Relaxed point defects in B3As2P (Cmc21)

Each is one defect in a periodic cell, named by the atoms that it adds and removes. Nearby atoms may have rearranged, and its site needn't be the most stable one. Unless it was free, the lattice is the bulk crystal's, which may come from another functional.

B in place of one P atom (As48B73P23, charge -2), relaxed in r2SCAN:
144
Lattice="0 -11.451 5.4793 9.9174 5.7255 5.4793 -9.9174 5.7255 5.4793" pbc="T T T"
B -0.001 1.989 2.482
B 0.001 -3.739 2.642
B -1.587 -0.986 2.735
B 1.587 -0.986 2.734
B -3.365 1.864 2.735
B 3.364 1.863 2.735
P 0 -1.92 3.381
As -1.608 0.983 3.373
As 1.607 0.983 3.374
B -0.001 -7.869 5.43
B 0 -1.986 5.375
B -4.96 0.881 5.377
B 4.96 0.881 5.377
B 0 3.742 5.359
B -1.587 -4.749 5.486
B 1.587 -4.749 5.486
B -3.372 -1.868 5.478
B 3.372 -1.868 5.477
B -1.586 0.998 5.461
B 1.586 0.998 5.461
B -6.561 3.871 5.486
B -3.374 3.861 5.477
B 3.375 3.861 5.477
B 6.562 3.872 5.487
B 0 -9.518 6.129
As -1.606 -6.725 6.133
As 1.606 -6.725 6.132
As -3.317 -3.828 6.139
P 0 -3.803 6.121
As 3.318 -3.828 6.14
As -1.637 -0.958 6.135
As 1.638 -0.957 6.134
P -4.959 -0.933 6.125
P 4.959 -0.933 6.125
As -6.597 1.908 6.14
As -3.318 1.9 6.135
P 0 1.931 6.117
As 3.319 1.9 6.135
As 6.598 1.909 6.14
As -8.293 4.814 6.134
P -4.964 4.795 6.123
As -1.636 4.764 6.136
As 1.637 4.764 6.135
P 4.964 4.796 6.123
As 8.294 4.815 6.135
B -4.957 -6.604 8.122
B 4.957 -6.605 8.122
B 0.001 -3.743 8.117
B -4.963 -0.882 8.121
B 4.963 -0.882 8.12
B 0 1.985 8.112
B -4.958 4.847 8.119
B 4.959 4.847 8.119
B 0 7.717 8.12
B -1.582 -6.728 8.212
B 1.582 -6.728 8.211
B -6.56 -3.863 8.226
B -3.374 -3.861 8.22
B 3.375 -3.86 8.22
B 6.56 -3.862 8.226
B -8.34 -1.006 8.229
B -1.589 -0.997 8.215
B 1.588 -0.996 8.214
B 8.341 -1.006 8.23
B -6.548 1.867 8.22
B -3.372 1.868 8.216
B 3.372 1.867 8.216
B 6.549 1.867 8.22
B -1.587 4.732 8.216
B 1.588 4.732 8.216
B -3.373 7.596 8.22
B 3.373 7.596 8.22
P 0 -7.687 8.836
As -3.316 -7.629 8.875
As 3.316 -7.631 8.875
P -4.966 -4.789 8.869
As -1.638 -4.77 8.875
As 1.638 -4.77 8.875
P 4.967 -4.789 8.869
As -6.6 -1.904 8.89
As -3.322 -1.901 8.882
P 0 -1.928 8.863
As 3.322 -1.901 8.881
As 6.6 -1.902 8.89
P -4.959 0.934 8.865
P 4.96 0.934 8.865
As -8.282 0.957 8.884
As -1.638 0.962 8.877
As 1.637 0.963 8.878
As 8.283 0.957 8.884
As -6.603 3.829 8.876
As -3.321 3.827 8.882
P 0.001 3.799 8.863
As 3.321 3.826 8.881
As 6.603 3.829 8.877
P -4.964 6.665 8.861
As -1.638 6.692 8.88
As 1.638 6.693 8.88
P 4.964 6.665 8.862
B -4.974 -4.838 10.864
B 4.975 -4.838 10.864
B 0 -1.978 10.858
B -4.956 0.88 10.861
B 4.956 0.88 10.86
B 0 3.744 10.856
B 0 9.481 10.869
B -1.589 -4.726 10.956
B 1.59 -4.726 10.956
B -8.47 -4.64 11.014
B 8.472 -4.638 11.015
B -6.551 -1.87 10.971
B -3.372 -1.863 10.962
B 3.372 -1.862 10.962
B 6.551 -1.869 10.971
B -1.586 0.999 10.954
B 1.586 0.999 10.954
B -3.368 3.86 10.962
B 3.368 3.86 10.962
B -1.585 6.724 10.961
B 1.585 6.725 10.962
As -6.64 -3.834 11.614
As -3.327 -3.825 11.619
P 0.001 -3.794 11.603
As 3.329 -3.824 11.619
As 6.64 -3.832 11.615
As -1.638 -0.957 11.626
As 1.638 -0.956 11.625
P -4.964 -0.935 11.606
P 4.964 -0.934 11.606
As -3.318 1.902 11.626
P -0.001 1.932 11.603
As 3.319 1.901 11.626
As -1.634 4.766 11.628
As 1.635 4.767 11.627
P 0 7.666 11.605
B 0 1.982 13.583
B -1.585 -0.979 13.706
B 1.585 -0.98 13.705
As -3.317 -1.893 14.364
P 0 -1.919 14.352
As 3.316 -1.893 14.364
As -1.616 0.977 14.4
As 1.617 0.977 14.399
P 0.001 3.771 14.38

B in place of one As atom (As47B73P24, charge -2), relaxed in r2SCAN:
144
Lattice="0 -11.451 5.4793 9.9174 5.7255 5.4793 -9.9174 5.7255 5.4793" pbc="T T T"
B 0.011 -3.707 2.647
B -3.347 1.859 2.748
B 0.19 1.872 2.717
B -1.586 -0.991 2.753
B 1.577 -0.755 2.823
B 3.17 1.746 2.82
P 0.034 -1.871 3.384
As -1.578 0.97 3.395
B 1.63 0.966 3.399
B 1.581 0.996 5.244
B 0.007 -7.728 5.393
B 0.005 -1.979 5.375
B -4.961 0.885 5.38
B 4.947 0.881 5.376
B 0.001 3.735 5.372
B -1.586 -4.734 5.482
B 1.587 -4.734 5.483
B -3.371 -1.864 5.48
B 3.365 -1.861 5.475
B -1.582 0.996 5.471
B -6.563 3.874 5.493
B -3.377 3.862 5.483
B 3.37 3.851 5.473
B 6.548 3.862 5.483
As -1.629 -6.697 6.147
As -3.322 -3.825 6.14
P 0 -3.792 6.121
As 3.319 -3.818 6.136
As -1.632 -0.959 6.139
P -4.961 -0.931 6.124
As 1.636 -0.92 6.1
P 4.951 -0.931 6.124
As -6.599 1.912 6.146
As -3.315 1.9 6.135
P 0.032 1.908 6.079
As 3.28 1.881 6.1
As 6.586 1.9 6.137
P -4.965 4.794 6.134
As -1.634 4.759 6.136
As 1.638 4.756 6.138
P 4.952 4.788 6.121
P 0.033 -9.54 6.171
As 1.638 -6.692 6.151
As -8.284 4.801 6.193
As 8.281 4.767 6.151
B -4.959 -6.606 8.123
B 4.938 -6.623 8.127
B 0 -3.746 8.118
B -4.965 -0.876 8.121
B 4.957 -0.881 8.117
B 0.008 1.977 8.087
B -4.968 4.847 8.13
B 4.957 4.846 8.117
B -0.007 7.71 8.122
B -1.565 -6.749 8.227
B 1.59 -6.73 8.233
B -6.55 -3.86 8.214
B -3.374 -3.863 8.222
B 3.369 -3.861 8.217
B 6.546 -3.863 8.221
B -8.331 -0.994 8.224
B -1.589 -0.999 8.217
B 1.586 -0.993 8.193
B 8.333 -0.992 8.223
B -6.554 1.897 8.228
B -3.371 1.867 8.216
B 3.364 1.863 8.193
B 6.543 1.869 8.218
B -1.592 4.727 8.217
B 1.587 4.73 8.216
B -3.411 7.586 8.227
B 3.373 7.595 8.222
P 0.028 -7.711 8.861
As 3.298 -7.689 8.876
As -3.316 -7.631 8.882
P -4.965 -4.791 8.872
As -1.636 -4.777 8.88
As 1.637 -4.771 8.88
P 4.954 -4.8 8.864
As -6.598 -1.905 8.89
As -3.324 -1.9 8.883
P 0.002 -1.929 8.856
As 3.316 -1.901 8.871
As 6.595 -1.899 8.884
P -4.966 0.946 8.864
P 4.953 0.936 8.856
As -8.28 0.972 8.882
As -1.634 0.962 8.868
As 1.637 0.959 8.868
As 8.286 0.976 8.88
As -3.331 3.827 8.878
P -0.001 3.792 8.853
As 3.32 3.819 8.871
As 6.598 3.828 8.88
As -6.64 3.879 8.878
P -5.026 6.663 8.865
As -1.656 6.688 8.879
As 1.635 6.688 8.883
P 4.968 6.662 8.864
B -4.979 -4.842 10.869
B 4.963 -4.846 10.859
B -8.328 -4.731 10.935
B -0.002 -1.984 10.852
B -4.963 0.876 10.859
B 4.956 0.881 10.853
B 1.586 0.996 10.948
B -0.001 3.742 10.851
B 0.011 9.484 10.87
B -1.596 -4.73 10.961
B 1.586 -4.732 10.96
B 8.35 -4.724 10.974
B -6.552 -1.888 10.972
B -3.377 -1.867 10.963
B 3.37 -1.866 10.953
B 6.548 -1.867 10.964
B -1.588 0.995 10.95
B -3.376 3.862 10.959
B 3.369 3.859 10.954
B -1.588 6.729 10.961
B 1.586 6.727 10.964
As -3.336 -3.826 11.625
P -0.004 -3.798 11.604
As 3.322 -3.825 11.62
As 6.605 -3.827 11.626
As -1.639 -0.962 11.621
As 1.635 -0.961 11.615
P -4.969 -0.94 11.61
P 4.957 -0.933 11.605
As -3.322 1.901 11.618
P -0.002 1.929 11.599
As 3.318 1.901 11.617
As -1.637 4.766 11.62
As 1.635 4.765 11.622
P 0.001 7.667 11.609
As -6.627 -3.846 11.672
B 0 1.983 13.592
B -1.59 -0.997 13.703
B 1.586 -0.995 13.692
As -3.331 -1.903 14.362
P 0.001 -1.926 14.352
As 3.316 -1.897 14.369
As -1.634 0.963 14.369
As 1.635 0.961 14.355
P 0.001 3.794 14.352
